Relaxed structures from a DFT study of Al on Zn's site at the coherent twin boundary on (111) in ZnSe (F-43m)

They can include metastable forms and reference structures, such as a clean host or a free molecule. Learned potentials proposed many of the starting structures, and made any amorphous part.

A guest at one site (AlSe120Zn119, charge +1), relaxed in r2SCAN:
240
Lattice="12.0207 -6.9402 0 0 13.8803 0 0 0 32.7394" pbc="T T T"
Se 6.017 -3.474 2.438
Se 4.017 -0.005 2.435
Se 8.021 -0.004 2.438
Se 2.004 3.481 2.435
Se 10.011 3.466 2.438
Se 0 6.948 2.438
Se 4.007 6.948 2.438
Se 8.007 6.937 2.438
Se 12.011 6.935 2.435
Se 10.025 -3.474 2.452
Se 6.003 3.466 2.452
Se 2.004 10.419 2.452
Zn 6.026 -1.165 3.242
Zn 2.004 -1.142 3.209
Zn 0.013 2.306 3.21
Zn 3.994 2.306 3.209
Zn 2.004 5.801 3.242
Zn 10.002 5.775 3.242
Zn 10.025 -1.155 3.251
Zn 8.012 2.306 3.251
Zn 12.015 2.319 3.251
Zn 6.003 5.786 3.251
Zn 8.017 9.246 3.251
Zn 4.013 9.259 3.251
Se 8.026 -4.631 5.712
Se 6.023 -1.164 5.704
Se 10.027 -1.164 5.712
Se 2.003 -1.12 5.726
Se 0.033 2.295 5.727
Se 3.975 2.295 5.726
Se 8.003 2.309 5.712
Se 2.004 5.797 5.704
Se 6.001 5.776 5.712
Se 10.006 5.777 5.704
Se 0.002 9.266 5.712
Se 4.006 9.266 5.712
Zn 8.027 -2.32 6.548
Al 2.004 1.157 6.538
Zn 10.018 1.157 6.541
Zn 8.002 4.62 6.548
Zn 2.004 8.111 6.548
Zn 6.011 8.097 6.541
Zn 4.049 -2.321 6.561
Zn 6.038 1.124 6.561
Zn 11.978 4.619 6.562
Zn 0.015 4.668 6.561
Zn 3.993 4.667 6.561
Zn 9.99 8.064 6.562
Se 4.016 -2.317 9.003
Se 8.016 -2.315 8.999
Se 2.004 1.157 8.956
Se 6.018 1.15 9.003
Se 10.018 1.157 8.994
Se 0.002 4.636 9.003
Se 4.005 4.636 9.003
Se 8.012 4.625 8.999
Se 12.012 4.624 9.003
Se 2.004 8.099 8.999
Se 6.011 8.097 8.994
Se 10.01 8.091 9.003
Zn 11.981 -4.604 9.825
Zn 6.02 -1.162 9.842
Zn 10.009 -1.149 9.833
Zn 4.047 2.336 9.825
Zn 8.024 2.317 9.833
Zn 12.019 2.302 9.833
Zn 2.004 5.795 9.842
Zn 6.019 5.791 9.833
Zn 10.008 5.778 9.842
Zn 4.009 9.243 9.833
Zn 8.004 9.257 9.833
Zn 2.004 12.678 9.825
Se 6.015 -1.159 12.278
Se 10.02 -1.157 12.273
Se 2.004 -1.148 12.258
Se 0.008 2.309 12.258
Se 4 2.309 12.258
Se 8.013 2.311 12.273
Se 2.004 5.788 12.278
Se 6.008 5.783 12.273
Se 10.014 5.781 12.278
Se -0.001 9.256 12.273
Se 4.009 9.256 12.273
Se 8.015 9.251 12.273
Zn 10.019 -3.471 13.093
Zn 4.012 -0.003 13.096
Zn 8.018 -0.001 13.103
Zn 12.019 0.004 13.103
Zn 2.004 3.476 13.096
Zn 6.009 3.469 13.093
Zn 10.015 3.467 13.103
Zn 4.008 6.944 13.103
Zn 8.01 6.939 13.103
Zn 12.016 6.937 13.096
Zn 2.004 10.413 13.093
Zn 6.013 10.407 13.103
Se 6.012 -3.471 15.545
Se 10.021 -3.472 15.537
Se 0.001 0 15.538
Se 4.006 0 15.538
Se 8.015 -0.001 15.545
Se 2.004 3.469 15.538
Se 6.007 3.468 15.537
Se 10.016 3.469 15.545
Se 0 6.941 15.545
Se 4.007 6.941 15.545
Se 8.013 6.939 15.545
Se 2.004 10.414 15.537
Zn 10.017 -5.784 16.365
Zn 4.008 -2.313 16.365
Zn 8.017 -2.315 16.365
Zn 2.004 1.157 16.365
Zn 6.01 1.156 16.365
Zn 10.017 1.157 16.369
Zn 0.001 4.627 16.365
Zn 4.006 4.627 16.365
Zn 8.011 4.625 16.365
Zn 2.004 8.101 16.365
Zn 6.011 8.097 16.369
Zn 0 11.567 16.365
Se 10.018 -5.784 18.811
Se 4.007 -2.313 18.811
Se 8.016 -2.314 18.812
Se 2.004 1.157 18.811
Se 6.01 1.156 18.811
Se 10.017 1.157 18.815
Se 0.001 4.626 18.811
Se 4.007 4.626 18.811
Se 8.012 4.626 18.812
Se 2.004 8.099 18.812
Se 6.011 8.097 18.815
Se 0 11.568 18.811
Zn 8.015 -4.627 19.633
Zn 2.004 -1.156 19.632
Zn 6.011 -1.157 19.631
Zn 10.018 -1.157 19.633
Zn 0 2.313 19.632
Zn 4.007 2.313 19.632
Zn 8.013 2.313 19.633
Zn 2.004 5.784 19.631
Zn 6.01 5.783 19.633
Zn 10.017 5.783 19.631
Zn 0 9.254 19.633
Zn 4.007 9.254 19.633
Se 8.014 -4.627 22.083
Se 2.004 -1.156 22.082
Se 6.011 -1.157 22.082
Se 10.018 -1.157 22.083
Se 0.001 2.313 22.082
Se 4.007 2.313 22.082
Se 8.014 2.313 22.083
Se 2.004 5.784 22.081
Se 6.01 5.783 22.083
Se 10.017 5.783 22.082
Se 0 9.254 22.083
Se 4.007 9.254 22.083
Zn 6.011 -3.47 22.904
Zn 10.018 -3.47 22.904
Zn 0 0 22.904
Zn 4.007 0 22.904
Zn 8.014 -0.001 22.904
Zn 2.004 3.47 22.904
Zn 6.01 3.47 22.904
Zn 10.017 3.47 22.904
Zn 0 6.94 22.904
Zn 4.007 6.94 22.904
Zn 8.014 6.94 22.904
Zn 2.004 10.411 22.904
Se 6.011 -3.47 25.364
Se 10.018 -3.47 25.364
Se 0 0 25.365
Se 4.008 0 25.365
Se 8.014 0 25.364
Se 2.004 3.471 25.365
Se 6.01 3.47 25.364
Se 10.017 3.47 25.364
Se 0 6.94 25.364
Se 4.007 6.94 25.364
Se 8.014 6.94 25.364
Se 2.004 10.411 25.364
Zn 8.014 -4.627 26.177
Zn 2.004 -1.157 26.178
Zn 6.011 -1.157 26.179
Zn 10.018 -1.157 26.177
Zn 0 2.313 26.178
Zn 4.007 2.313 26.178
Zn 8.014 2.313 26.177
Zn 2.004 5.784 26.179
Zn 6.011 5.783 26.177
Zn 10.017 5.783 26.179
Zn 0 9.254 26.177
Zn 4.007 9.254 26.177
Se 8.014 -4.627 28.636
Se 2.004 -1.157 28.637
Se 6.012 -1.157 28.639
Se 10.017 -1.157 28.636
Se 0 2.314 28.637
Se 4.007 2.314 28.637
Se 8.014 2.313 28.636
Se 2.004 5.785 28.639
Se 6.01 5.783 28.636
Se 10.016 5.783 28.639
Se 0 9.254 28.636
Se 4.007 9.254 28.636
Zn 10.017 -5.783 29.444
Zn 4.007 -2.314 29.444
Zn 8.016 -2.315 29.446
Zn 2.004 1.157 29.442
Zn 6.011 1.157 29.444
Zn 10.017 1.157 29.442
Zn 0 4.627 29.444
Zn 4.008 4.627 29.444
Zn 8.012 4.626 29.446
Zn 2.004 8.099 29.446
Zn 6.011 8.097 29.442
Zn 0 11.566 29.444
Se 4.008 -2.316 31.908
Se 8.019 -2.316 31.91
Se 2.004 1.157 31.907
Se 6.013 1.157 31.908
Se 10.017 1.157 31.905
Se -0.001 4.629 31.908
Se 4.008 4.629 31.908
Se 8.009 4.624 31.91
Se 2.004 8.102 31.91
Se 6.011 8.097 31.905
Se 10.015 8.097 31.908
Se -0.001 11.565 31.908
Zn 6.014 -3.472 32.712
Zn 10.021 -3.472 32.719
Zn 4.01 -0.001 32.701
Zn 8.017 -0.002 32.712
Zn 2.004 3.473 32.701
Zn 6.007 3.468 32.719
Zn 10.014 3.468 32.712
Zn 0 6.944 32.712
Zn 4.007 6.944 32.712
Zn 8.011 6.938 32.712
Zn 12.019 6.939 32.701
Zn 2.004 10.415 32.719

A guest at one site (AlSe120Zn119, charge +1), relaxed in r2SCAN:
240
Lattice="12.0207 -6.9402 0 0 13.8803 0 0 0 32.7394" pbc="T T T"
Se 6.011 -3.469 2.442
Se 10.018 -3.471 2.442
Se -0.001 -0.001 2.441
Se 4.007 -0.004 2.437
Se 8.015 -0.001 2.44
Se 2 3.472 2.437
Se 6.014 3.472 2.437
Se 10.017 3.469 2.442
Se 0.002 6.94 2.442
Se 4.007 6.941 2.441
Se 8.013 6.94 2.442
Se 2.003 10.411 2.442
Zn 8.014 -4.627 3.248
Zn 2.002 -1.156 3.246
Zn 6.013 -1.156 3.246
Zn 10.019 -1.158 3.245
Zn 0 2.311 3.246
Zn 4.007 2.313 3.214
Zn 8.014 2.311 3.246
Zn 2.005 5.785 3.246
Zn 6.009 5.785 3.246
Zn 10.016 5.783 3.245
Zn 0 9.253 3.248
Zn 4.007 9.255 3.245
Se 8.014 -4.627 5.713
Se 2.003 -1.156 5.716
Se 6.011 -1.156 5.716
Se 10.018 -1.157 5.709
Se 0.001 2.313 5.716
Se 4.007 2.313 5.69
Se 8.014 2.312 5.716
Se 2.004 5.783 5.716
Se 6.01 5.784 5.716
Se 10.018 5.783 5.709
Se 0 9.253 5.713
Se 4.007 9.253 5.709
Zn 8.018 -2.315 6.527
Zn 12.018 -2.312 6.521
Zn 2.01 1.16 6.486
Zn 6.005 1.16 6.486
Zn 10.021 1.154 6.527
Zn 4.007 4.62 6.485
Zn 8.017 4.628 6.52
Zn 12.017 4.625 6.526
Zn 2.005 8.101 6.527
Zn 6.01 8.101 6.527
Zn 10.014 8.094 6.527
Zn 4.007 11.563 6.521
Se 10.028 -5.781 8.993
Se 8.006 -2.306 8.993
Se 12.01 -2.307 8.989
Se 2.035 1.175 9.008
Se 5.979 1.175 9.008
Se 10.007 1.16 8.994
Se 4.007 4.591 9.007
Se 8.025 4.633 8.989
Se 2.006 8.086 8.993
Se 6.008 8.086 8.994
Se 0.008 11.575 8.993
Se 4.007 11.554 8.989
Zn 8.014 -4.627 9.818
Zn 11.992 -4.595 9.84
Zn 5.997 -1.198 9.84
Zn 10.005 -1.15 9.828
Al 4.007 2.313 9.811
Zn 8.043 2.345 9.84
Zn 1.962 5.792 9.84
Zn 6.053 5.792 9.84
Zn 10.029 5.79 9.828
Zn 4.007 9.24 9.828
Zn 0 9.253 9.818
Zn 2.017 12.683 9.84
Se 4.007 2.313 12.225
Se 8.014 -4.627 12.266
Se 12.014 -4.633 12.275
Se 6.019 -1.16 12.275
Se 10.02 -1.158 12.272
Se 8.021 2.307 12.275
Se 2.005 5.792 12.275
Se 6.009 5.792 12.275
Se 10.014 5.782 12.272
Se 0 9.254 12.266
Se 4.007 9.257 12.272
Se 1.995 12.72 12.275
Zn 10.007 -3.468 13.104
Zn 4.007 -0.045 13.095
Zn 8.025 -0.007 13.109
Zn 12.014 0.007 13.104
Zn 1.965 3.492 13.095
Zn 6.05 3.493 13.096
Zn 10.027 3.473 13.104
Zn 8.021 6.947 13.104
Zn 12.01 6.934 13.109
Zn 4.007 6.953 13.109
Zn 2.001 10.4 13.104
Zn 6.013 10.4 13.104
Se 6.012 -3.468 15.545
Se 10.018 -3.472 15.545
Se 4.007 0.009 15.53
Se 8.017 -0.002 15.547
Se 2.011 3.465 15.53
Se 6.002 3.465 15.53
Se 10.016 3.468 15.545
Se 0.002 6.94 15.545
Se 4.007 6.944 15.547
Se 8.011 6.94 15.545
Se 12.017 6.938 15.547
Se 2.002 10.412 15.545
Zn 4.007 -2.311 16.364
Zn 8.016 -2.316 16.374
Zn 1.999 1.154 16.368
Zn 6.015 1.154 16.368
Zn 10.02 1.156 16.374
Zn 0.002 4.625 16.365
Zn 4.007 4.632 16.368
Zn 8.011 4.625 16.365
Zn 12.018 4.624 16.374
Zn 2.003 8.1 16.374
Zn 6.011 8.1 16.374
Zn 10.014 8.096 16.374
Se 4.007 -2.31 18.809
Se 8.015 -2.314 18.816
Se 2.004 1.157 18.81
Se 6.01 1.157 18.81
Se 10.018 1.156 18.816
Se 0.003 4.625 18.809
Se 4.007 4.626 18.81
Se 8.01 4.625 18.809
Se 12.019 4.626 18.816
Se 2.004 8.098 18.816
Se 6.01 8.098 18.816
Se 10.016 8.096 18.816
Zn 8.014 -4.627 19.64
Zn 2.003 -1.157 19.636
Zn 6.011 -1.157 19.636
Zn 10.021 -1.159 19.636
Zn 0 2.313 19.636
Zn 4.007 2.313 19.636
Zn 8.014 2.313 19.636
Zn 2.004 5.784 19.636
Zn 6.01 5.784 19.636
Zn 10.014 5.781 19.636
Zn 0 9.253 19.64
Zn 4.007 9.257 19.636
Se 8.014 -4.627 22.086
Se 2.003 -1.156 22.083
Se 6.01 -1.156 22.083
Se 10.019 -1.158 22.083
Se 0 2.313 22.083
Se 4.007 2.313 22.083
Se 8.013 2.313 22.083
Se 2.004 5.783 22.083
Se 6.01 5.783 22.083
Se 10.016 5.782 22.083
Se 0 9.253 22.086
Se 4.007 9.255 22.083
Zn 6.01 -3.47 22.91
Zn 10.018 -3.471 22.91
Zn 4.007 0 22.909
Zn 8.015 -0.001 22.908
Zn 2.004 3.47 22.909
Zn 6.01 3.47 22.909
Zn 10.016 3.469 22.91
Zn 0 6.939 22.91
Zn 4.007 6.941 22.908
Zn 8.013 6.939 22.91
Zn 2.003 10.411 22.91
Zn -0.001 13.88 22.908
Se 6.01 -3.47 25.366
Se 10.017 -3.47 25.366
Se 0 0 25.365
Se 4.007 0 25.365
Se 8.014 0 25.365
Se 2.003 3.47 25.366
Se 6.01 3.47 25.365
Se 10.017 3.47 25.366
Se 0 6.94 25.366
Se 4.007 6.94 25.365
Se 8.014 6.94 25.366
Se 2.003 10.41 25.366
Zn 8.014 -4.627 26.183
Zn 2.003 -1.157 26.183
Zn 6.011 -1.157 26.183
Zn 10.017 -1.157 26.183
Zn 0 2.313 26.183
Zn 4.007 2.313 26.183
Zn 8.014 2.313 26.183
Zn 2.004 5.783 26.183
Zn 6.01 5.783 26.183
Zn 10.017 5.783 26.183
Zn 0 9.253 26.183
Zn 4.007 9.253 26.183
Se 8.014 -4.627 28.638
Se 2.003 -1.157 28.638
Se 6.011 -1.157 28.638
Se 10.017 -1.157 28.638
Se 0 2.313 28.638
Se 4.007 2.313 28.637
Se 8.014 2.313 28.638
Se 2.003 5.783 28.638
Se 6.01 5.783 28.638
Se 10.018 5.784 28.638
Se 0 9.253 28.638
Se 4.007 9.253 28.638
Zn 10.017 -5.784 29.45
Zn 4.007 -2.314 29.448
Zn 8.014 -2.314 29.45
Zn 2.003 1.156 29.448
Zn 6.011 1.156 29.448
Zn 10.017 1.157 29.45
Zn 0 4.627 29.448
Zn 4.007 4.627 29.448
Zn 8.014 4.627 29.448
Zn 2.003 8.097 29.45
Zn 6.011 8.097 29.45
Zn 0 11.567 29.45
Se 10.017 -5.784 31.909
Se 8.014 -2.314 31.909
Se 12.019 -2.313 31.908
Se 2.003 1.156 31.908
Se 6.011 1.156 31.908
Se 10.018 1.156 31.909
Se 4.007 4.627 31.908
Se 8.015 4.627 31.908
Se 2.004 8.097 31.909
Se 6.01 8.097 31.909
Se 0 11.567 31.909
Se 4.007 11.565 31.908
Zn 6.011 -3.47 32.718
Zn 10.018 -3.471 32.718
Zn 0 0 32.716
Zn 4.007 -0.002 32.712
Zn 8.014 0 32.716
Zn 2.002 3.471 32.712
Zn 6.012 3.471 32.712
Zn 10.017 3.469 32.718
Zn 0.001 6.94 32.718
Zn 4.007 6.94 32.716
Zn 8.013 6.94 32.718
Zn 2.003 10.411 32.718

A guest at one site (AlSe120Zn119, charge +1), relaxed in r2SCAN:
240
Lattice="12.0207 -6.9402 0 0 13.8803 0 0 0 32.7394" pbc="T T T"
Se 6.009 -3.458 2.439
Se 10.028 -3.475 2.439
Se 8.026 -0.007 2.433
Se 10.007 3.465 2.439
Se 0.01 6.933 2.439
Se 8.005 6.933 2.439
Se 12.009 6.933 2.433
Se 4.007 6.954 2.433
Se 2.005 10.422 2.439
Se 4.007 0.037 2.455
Se 2.036 3.452 2.455
Se 5.979 3.452 2.455
Zn 11.993 -4.659 3.283
Zn 8.014 -4.627 3.264
Zn 6.053 -1.165 3.283
Zn 10.031 -1.164 3.269
Al 4.007 2.313 3.264
Zn 8.042 2.281 3.283
Zn 2.018 5.824 3.283
Zn 5.997 5.824 3.283
Zn 10.005 5.776 3.269
Zn 0 9.254 3.264
Zn 4.007 9.269 3.269
Zn 1.962 12.716 3.283
Se 8.014 -4.627 5.712
Se 12.014 -4.622 5.719
Se 6.01 -1.165 5.719
Se 10.016 -1.156 5.714
Se 4.007 2.313 5.676
Se 8.021 2.319 5.719
Se 1.996 5.787 5.719
Se 6.019 5.787 5.719
Se 10.02 5.785 5.714
Se 0 9.254 5.712
Se 4.007 9.251 5.714
Se 2.005 12.715 5.719
Zn 1.963 1.133 6.547
Zn 6.052 1.133 6.547
Zn 4.007 4.674 6.547
Zn 8.023 -2.32 6.554
Zn 12.011 -2.307 6.558
Zn 10.028 1.153 6.554
Zn 8.025 4.633 6.558
Zn 12.013 4.62 6.554
Zn 2.002 8.108 6.554
Zn 6.012 8.108 6.554
Zn 10.007 8.093 6.554
Zn 4.007 11.555 6.558
Se 10.017 -5.784 9
Se 4.007 -2.314 9.001
Se 8.015 -2.313 9
Se 2.008 1.16 8.987
Se 6.006 1.16 8.986
Se 10.018 1.156 9
Se 0 4.627 9.001
Se 4.007 4.621 8.986
Se 8.015 4.627 9.001
Se 2.004 8.097 9
Se 6.01 8.097 9
Se 0 11.567 9
Zn 8.014 -4.627 9.83
Zn 2.003 -1.157 9.825
Zn 6.011 -1.157 9.825
Zn 10.016 -1.156 9.831
Zn 0 2.314 9.825
Zn 4.007 2.313 9.829
Zn 8.015 2.314 9.825
Zn 2.003 5.784 9.825
Zn 6.011 5.784 9.825
Zn 10.019 5.784 9.831
Zn 0 9.254 9.83
Zn 4.007 9.252 9.831
Se 8.014 -4.627 12.272
Se 2.003 -1.154 12.268
Se 6.011 -1.154 12.268
Se 10.018 -1.157 12.273
Se 0.002 2.312 12.268
Se 4.007 2.313 12.267
Se 8.012 2.312 12.268
Se 2.006 5.783 12.268
Se 6.008 5.783 12.268
Se 10.017 5.783 12.273
Se 0 9.254 12.272
Se 4.007 9.255 12.273
Zn 6.011 -3.468 13.094
Zn 10.019 -3.471 13.094
Zn -0.001 0 13.095
Zn 4.007 -0.001 13.093
Zn 8.015 0 13.095
Zn 2.003 3.471 13.093
Zn 6.011 3.471 13.093
Zn 10.016 3.469 13.094
Zn 0.002 6.94 13.094
Zn 4.007 6.941 13.095
Zn 8.012 6.94 13.094
Zn 2.003 10.412 13.094
Se 6.011 -3.469 15.541
Se 10.018 -3.471 15.541
Se 0 0 15.541
Se 4.007 0 15.54
Se 8.014 0 15.541
Se 2.004 3.47 15.54
Se 6.01 3.47 15.54
Se 10.017 3.469 15.541
Se 0.001 6.94 15.541
Se 4.007 6.94 15.541
Se 8.013 6.94 15.541
Se 2.004 10.411 15.541
Zn 10.017 -5.784 16.361
Zn 4.007 -2.313 16.361
Zn 8.015 -2.314 16.361
Zn 2.004 1.157 16.36
Zn 6.011 1.157 16.36
Zn 10.018 1.156 16.361
Zn 0.001 4.626 16.361
Zn 4.007 4.627 16.36
Zn 8.013 4.626 16.361
Zn 2.004 8.098 16.361
Zn 6.01 8.098 16.361
Zn -0.001 11.567 16.361
Se 10.017 -5.784 18.811
Se 4.007 -2.313 18.812
Se 8.014 -2.313 18.811
Se 2.004 1.157 18.811
Se 6.01 1.157 18.811
Se 10.017 1.157 18.811
Se 0 4.626 18.812
Se 4.007 4.627 18.811
Se 8.014 4.627 18.812
Se 2.004 8.097 18.811
Se 6.01 8.097 18.811
Se 0 11.567 18.811
Zn 8.014 -4.627 19.627
Zn 2.003 -1.157 19.627
Zn 6.011 -1.157 19.627
Zn 10.017 -1.157 19.627
Zn 0 2.313 19.627
Zn 4.007 2.313 19.627
Zn 8.014 2.313 19.627
Zn 2.004 5.784 19.627
Zn 6.01 5.784 19.627
Zn 10.017 5.783 19.627
Zn 0 9.253 19.627
Zn 4.007 9.254 19.627
Se 8.014 -4.627 22.082
Se 2.003 -1.156 22.082
Se 6.011 -1.156 22.082
Se 10.017 -1.157 22.082
Se 0 2.313 22.082
Se 4.007 2.313 22.082
Se 8.014 2.313 22.082
Se 2.004 5.784 22.082
Se 6.01 5.784 22.082
Se 10.017 5.783 22.082
Se 0 9.253 22.082
Se 4.007 9.253 22.082
Zn 6.01 -3.47 22.898
Zn 10.017 -3.47 22.898
Zn 0 0 22.9
Zn 4.007 0 22.899
Zn 8.014 0 22.9
Zn 2.003 3.47 22.899
Zn 6.011 3.47 22.899
Zn 10.017 3.47 22.898
Zn 0 6.94 22.898
Zn 4.007 6.941 22.9
Zn 8.014 6.94 22.898
Zn 2.004 10.41 22.898
Se 6.01 -3.47 25.363
Se 10.017 -3.47 25.363
Se 4.007 0 25.364
Se 8.015 -0.001 25.366
Se 2.003 3.47 25.364
Se 6.011 3.47 25.364
Se 10.017 3.47 25.363
Se 0 6.94 25.363
Se 4.007 6.941 25.366
Se 8.014 6.94 25.363
Se 2.004 10.41 25.363
Se -0.001 13.88 25.366
Zn 8.014 -4.627 26.171
Zn 2.003 -1.157 26.173
Zn 6.011 -1.157 26.173
Zn 10.019 -1.158 26.175
Zn -0.001 2.314 26.173
Zn 4.007 2.313 26.171
Zn 8.015 2.314 26.173
Zn 2.003 5.784 26.173
Zn 6.011 5.784 26.173
Zn 10.015 5.782 26.175
Zn 0 9.254 26.171
Zn 4.007 9.256 26.175
Se 8.014 -4.627 28.633
Se 12.018 -4.627 28.636
Se 6.012 -1.159 28.636
Se 10.022 -1.159 28.638
Se 4.007 2.313 28.635
Se 8.016 2.313 28.636
Se 2.002 5.786 28.636
Se 6.012 5.786 28.636
Se 10.013 5.781 28.638
Se 0 9.254 28.633
Se 4.007 9.259 28.638
Se 2.002 12.722 28.636
Zn 4.007 -2.309 29.447
Zn 8.017 -2.315 29.44
Zn 2.001 1.155 29.429
Zn 6.013 1.155 29.429
Zn 10.021 1.155 29.44
Zn 0.004 4.624 29.447
Zn 4.007 4.63 29.429
Zn 8.01 4.624 29.447
Zn 12.017 4.625 29.44
Zn 2.004 8.101 29.44
Zn 6.01 8.101 29.44
Zn 10.014 8.095 29.44
Se 4.007 -2.304 31.919
Se 8.021 -2.317 31.905
Se 1.994 1.151 31.902
Se 6.02 1.151 31.902
Se 10.024 1.153 31.905
Se 0.008 4.622 31.919
Se 4.007 4.638 31.902
Se 8.006 4.622 31.919
Se 12.014 4.623 31.905
Se 2.004 8.105 31.905
Se 6.011 8.104 31.905
Se 10.011 8.093 31.905
Zn 6.016 -3.464 32.718
Zn 10.02 -3.478 32.718
Zn 4.007 0.015 32.677
Zn 8.029 -0.009 32.71
Zn 2.017 3.463 32.677
Zn 5.997 3.463 32.677
Zn 10.015 3.462 32.718
Zn 0.008 6.942 32.718
Zn 8.006 6.942 32.718
Zn 12.006 6.932 32.71
Zn 4.007 6.957 32.709
Zn 1.998 10.416 32.718
